Relaxed surfaces of URu2Si2 (I4/mmm)

Miller indices refer to the conventional cell with roughly a = 4.1 Å, c = 9.6 Å. A slab's termination, or an adsorbate's site, needn't be the most stable one. Unless it was free, the lattice is the bulk crystal's, which may come from another functional.

A (001) slab (8 Ru, 8 Si and 4 U atoms, net moment 8.3 μB), relaxed in RPBE:
20
Lattice="4.176 0 0 0 8.3519 0 0 0 25.0492" pbc="T T F"
U 0 0 8.194
Si 2.088 2.159 8.874
Si 2.088 6.193 8.874
Ru 2.088 0 10.086
Ru 0 2.073 10.102
Ru 0 6.279 10.102
Ru 2.088 4.176 10.16
Si 0 0 11.335
Si 0 4.176 11.299
U 2.088 2.092 12.525
U 2.088 6.26 12.525
Si 0 0 13.714
Si 0 4.176 13.75
Ru 0 2.073 14.947
Ru 2.088 4.176 14.889
Ru 0 6.279 14.947
Ru 2.088 0 14.963
Si 2.088 2.159 16.176
Si 2.088 6.193 16.176
U 0 0 16.856

A (001) slab with H added as an adsorbate (1 H, 16 Ru, 16 Si and 8 U atoms, net moment 16.6 μB), relaxed in RPBE with the first 26 atoms held:
41
Lattice="8.3519 0 0 0 8.3519 0 0 0 25.0492" pbc="T T F"
U 0 0 6.944
U 4.176 0 6.944
Si 2.088 2.159 7.624
Si 6.264 2.159 7.624
Si 2.088 6.193 7.624
Si 6.264 6.193 7.624
Ru 2.088 0 8.836
Ru 6.264 0 8.836
Ru 0 2.073 8.852
Ru 4.176 2.073 8.852
Ru 2.088 4.176 8.91
Ru 6.264 4.176 8.91
Ru 0 6.279 8.852
Ru 4.176 6.279 8.852
Si 0 4.176 10.049
Si 4.176 4.176 10.049
Si 0 0 10.085
Si 4.176 0 10.085
U 2.088 2.092 11.275
U 6.264 2.092 11.275
U 2.088 6.26 11.275
U 6.264 6.26 11.275
Si 0 0 12.464
Si 4.176 0 12.464
Si 0 4.176 12.5
Si 4.176 4.176 12.5
Ru 2.088 4.176 13.604
Ru 6.264 4.176 13.634
Ru 2.089 0 13.686
Ru 6.265 0 13.69
Ru 0.007 2.076 13.673
Ru 4.168 2.076 13.673
Ru 0.009 6.276 13.671
Ru 4.169 6.275 13.674
Si 6.263 2.107 14.856
Si 2.087 2.2 14.897
Si 2.089 6.151 14.897
Si 6.265 6.246 14.856
U 0.231 -0.001 15.693
U 3.942 8.35 15.696
H 2.089 0 16.981

A (001) slab (16 Ru, 16 Si and 8 U atoms, net moment 16.8 μB), relaxed in RPBE with the first 26 atoms held:
40
Lattice="8.3519 0 0 0 8.3519 0 0 0 25.0492" pbc="T T F"
U 0 0 6.944
U 4.176 0 6.944
Si 2.088 2.159 7.624
Si 6.264 2.159 7.624
Si 2.088 6.193 7.624
Si 6.264 6.193 7.624
Ru 2.088 0 8.836
Ru 6.264 0 8.836
Ru 0 2.073 8.852
Ru 4.176 2.073 8.852
Ru 2.088 4.176 8.91
Ru 6.264 4.176 8.91
Ru 0 6.279 8.852
Ru 4.176 6.279 8.852
Si 0 4.176 10.049
Si 4.176 4.176 10.049
Si 0 0 10.085
Si 4.176 0 10.085
U 2.088 2.092 11.275
U 6.264 2.092 11.275
U 2.088 6.26 11.275
U 6.264 6.26 11.275
Si 0 0 12.464
Si 4.176 0 12.464
Si 0 4.176 12.5
Si 4.176 4.176 12.5
Ru 2.088 4.176 13.639
Ru 6.264 4.176 13.639
Ru 2.088 0 13.715
Ru 6.264 0 13.713
Ru 0 2.073 13.697
Ru 4.176 2.073 13.697
Ru 0 6.279 13.697
Ru 4.176 6.279 13.697
Si 2.088 2.159 14.923
Si 6.264 2.159 14.923
Si 2.088 6.193 14.923
Si 6.264 6.193 14.923
U 0.002 -0.001 15.609
U 4.175 0 15.609
